Relaxed structures from a DFT study of As on Ga's site at the I2 stacking fault on (0001) in GaN (P63mc)

They can include metastable forms and reference structures, such as a clean host or a free molecule. Learned potentials proposed many of the starting structures, and made any amorphous part.

A guest at one site (AsGa119N120), relaxed in r2SCAN:
240
Lattice="9.551 -5.5143 0 0 11.0286 0 -1.5918 -0.9191 25.9299" pbc="T T T"
Ga 7.954 -2.765 -0.001
As 0 -0.002 0.018
Ga 3.181 0.006 -0.001
Ga 1.597 2.749 -0.001
Ga 4.777 2.756 0
Ga 7.968 2.754 -0.001
Ga 0 5.511 0
Ga 6.371 5.521 -0.001
Ga 1.584 8.269 -0.001
Ga 4.774 8.271 0
N 4.783 -2.763 1.945
N 7.971 -2.764 1.94
N 3.173 -0.009 1.94
N 6.368 -0.001 1.937
N 1.58 2.751 1.94
N 4.769 2.752 1.945
N 7.958 2.769 1.94
N 0 5.521 1.945
N 3.184 5.513 1.937
N 6.378 5.505 1.94
N 1.594 8.283 1.94
Ga 6.379 -3.684 2.603
Ga 4.777 -0.921 2.595
Ga 7.959 -0.919 2.595
Ga 3.173 1.83 2.603
Ga 6.366 1.836 2.595
Ga 1.592 4.595 2.595
Ga 4.774 4.593 2.595
Ga 0 7.364 2.603
Ga 3.185 7.35 2.595
Ga 1.621 -0.937 2.697
N 0 -0.001 2.715
Ga 0 1.87 2.697
Ga 7.93 4.577 2.697
N 4.791 -0.923 4.541
N 7.954 -0.906 4.541
N 6.358 1.824 4.541
N 1.598 4.608 4.541
N 4.76 4.592 4.541
N 3.193 7.339 4.541
N 6.371 -3.68 4.55
N 1.687 -0.975 4.642
N 3.18 1.835 4.55
N 0 1.946 4.642
N 7.864 4.539 4.642
N 0 7.355 4.55
Ga 0 -0.001 4.995
Ga 4.776 -2.759 5.187
Ga 7.945 -2.733 5.227
Ga 3.214 -0.002 5.227
Ga 6.368 -0.001 5.191
Ga 7.944 2.73 5.227
Ga 1.607 2.782 5.227
Ga 4.776 2.756 5.187
Ga 0 5.513 5.187
Ga 3.184 5.513 5.191
Ga 6.338 5.513 5.227
Ga 1.607 8.244 5.227
N 4.771 -2.756 7.14
N 0 -0.001 7.074
N 6.368 -0.001 7.143
N 4.78 2.758 7.14
N 0 5.508 7.14
N 3.184 5.513 7.143
N 7.944 -2.75 7.168
N 3.199 0.008 7.168
N 7.959 2.738 7.168
N 1.608 2.765 7.168
N 6.352 5.522 7.168
N 1.592 8.252 7.168
Ga 1.575 -0.911 7.745
Ga 0 1.817 7.745
Ga 7.977 4.604 7.746
Ga 6.36 -3.673 7.795
Ga 4.78 -0.922 7.791
Ga 7.959 -0.916 7.791
Ga 3.192 1.841 7.795
Ga 6.364 1.834 7.791
Ga 1.592 4.598 7.791
Ga 4.772 4.592 7.791
Ga 0 7.342 7.795
Ga 3.187 7.349 7.791
N 6.365 -3.676 9.743
N 1.591 -0.92 9.716
N 4.779 -0.923 9.74
N 7.96 -0.916 9.74
N 0 1.835 9.716
N 3.187 1.838 9.743
N 6.363 1.835 9.74
N 1.591 4.598 9.74
N 4.773 4.591 9.74
N 7.961 4.595 9.716
N 0 7.348 9.743
N 3.188 7.35 9.74
Ga 4.777 -2.759 10.375
Ga 7.965 -2.761 10.359
Ga 0 -0.001 10.351
Ga 3.179 -0.005 10.359
Ga 6.368 -0.001 10.373
Ga 1.587 2.754 10.359
Ga 4.775 2.755 10.375
Ga 7.959 2.761 10.359
Ga 0 5.514 10.375
Ga 3.184 5.513 10.373
Ga 6.372 5.509 10.359
Ga 1.593 8.276 10.359
N 4.776 -2.759 12.327
N 7.961 -2.759 12.318
N 0 -0.001 12.312
N 3.183 -0.003 12.317
N 6.368 -0.001 12.326
N 1.59 2.756 12.317
N 4.775 2.755 12.328
N 7.959 2.757 12.318
N 0 5.514 12.327
N 3.184 5.513 12.326
N 6.369 5.511 12.318
N 1.593 8.272 12.318
Ga 7.961 -4.597 12.95
Ga 1.591 0.917 12.949
Ga 0 9.191 12.95
Ga 3.183 -1.839 12.955
Ga 6.37 -1.841 12.955
Ga 4.773 0.916 12.955
Ga 7.959 0.92 12.956
Ga 0 3.674 12.955
Ga 3.181 3.674 12.955
Ga 6.368 3.675 12.956
Ga 1.592 6.435 12.955
Ga 4.778 6.43 12.956
N 7.96 -4.597 14.908
N 3.184 -1.839 14.91
N 6.368 -1.84 14.91
N 1.592 0.917 14.907
N 4.775 0.916 14.91
N 7.959 0.918 14.911
N 0 3.675 14.91
N 3.182 3.674 14.91
N 6.367 3.675 14.912
N 1.592 6.433 14.91
N 4.776 6.431 14.911
N 0 9.19 14.908
Ga 6.368 -3.678 15.544
Ga 1.593 -0.92 15.543
Ga 4.776 -0.921 15.545
Ga 7.96 -0.921 15.545
Ga 0.001 1.837 15.543
Ga 3.183 1.836 15.544
Ga 6.366 1.836 15.545
Ga 1.591 4.594 15.545
Ga 4.774 4.593 15.545
Ga 7.96 4.594 15.544
Ga 0 7.351 15.544
Ga 3.184 7.351 15.545
N 6.366 -3.676 17.498
N 1.594 -0.92 17.497
N 4.776 -0.921 17.498
N 7.959 -0.922 17.498
N 0.002 1.838 17.497
N 3.184 1.837 17.497
N 6.366 1.834 17.498
N 1.592 4.594 17.498
N 4.773 4.594 17.498
N 7.959 4.594 17.499
N 0.001 7.349 17.498
N 3.183 7.352 17.498
Ga 7.96 -4.593 18.125
Ga 3.186 -1.84 18.132
Ga 6.367 -1.838 18.132
Ga 1.593 0.918 18.128
Ga 4.774 0.916 18.132
Ga 7.959 0.916 18.128
Ga 0 3.677 18.132
Ga 3.181 3.674 18.132
Ga 6.364 3.673 18.125
Ga 1.594 6.431 18.132
Ga 4.774 6.433 18.128
Ga 0.003 9.187 18.125
N 7.959 -4.59 20.079
N 3.188 -1.841 20.086
N 6.367 -1.836 20.086
N 1.595 0.92 20.081
N 4.772 0.915 20.086
N 7.959 0.914 20.081
N 0.001 3.679 20.086
N 3.18 3.673 20.086
N 6.361 3.671 20.078
N 1.595 6.429 20.086
N 4.772 6.434 20.081
N 0.006 9.186 20.079
Ga 6.362 -3.674 20.71
Ga 1.598 -0.917 20.711
Ga 4.776 -0.921 20.728
Ga 7.959 -0.922 20.725
Ga 0.006 1.841 20.711
Ga 3.185 1.837 20.725
Ga 6.367 1.83 20.71
Ga 1.592 4.594 20.728
Ga 4.769 4.597 20.71
Ga 7.959 4.594 20.683
Ga 0.001 7.344 20.71
Ga 3.183 7.352 20.725
N 7.959 4.594 22.628
N 6.359 -3.675 22.664
N 1.599 -0.915 22.664
N 4.776 -0.921 22.685
N 7.959 -0.923 22.681
N 0.008 1.84 22.664
N 3.186 1.838 22.681
N 6.369 1.828 22.664
N 1.592 4.594 22.685
N 4.769 4.599 22.664
N -0.001 7.342 22.664
N 3.182 7.352 22.681
Ga 7.959 -4.597 23.242
Ga 6.367 3.675 23.242
Ga 0 9.189 23.242
Ga 3.182 -1.839 23.32
Ga 6.368 -1.841 23.32
Ga 1.594 0.918 23.316
Ga 4.777 0.919 23.32
Ga 7.959 0.916 23.316
Ga -0.001 3.673 23.32
Ga 3.186 3.675 23.32
Ga 1.591 6.433 23.32
Ga 4.774 6.433 23.316
N 7.959 -4.642 25.193
N 6.407 3.697 25.193
N -0.039 9.212 25.193
N 6.372 -1.852 25.274
N 3.171 -1.837 25.275
N 1.59 0.917 25.272
N 4.784 0.928 25.274
N 7.959 0.919 25.271
N -0.004 3.662 25.275
N 3.197 3.677 25.274
N 1.583 6.442 25.274
N 4.777 6.431 25.271
Ga 4.776 -0.92 25.923
Ga 1.592 4.594 25.923
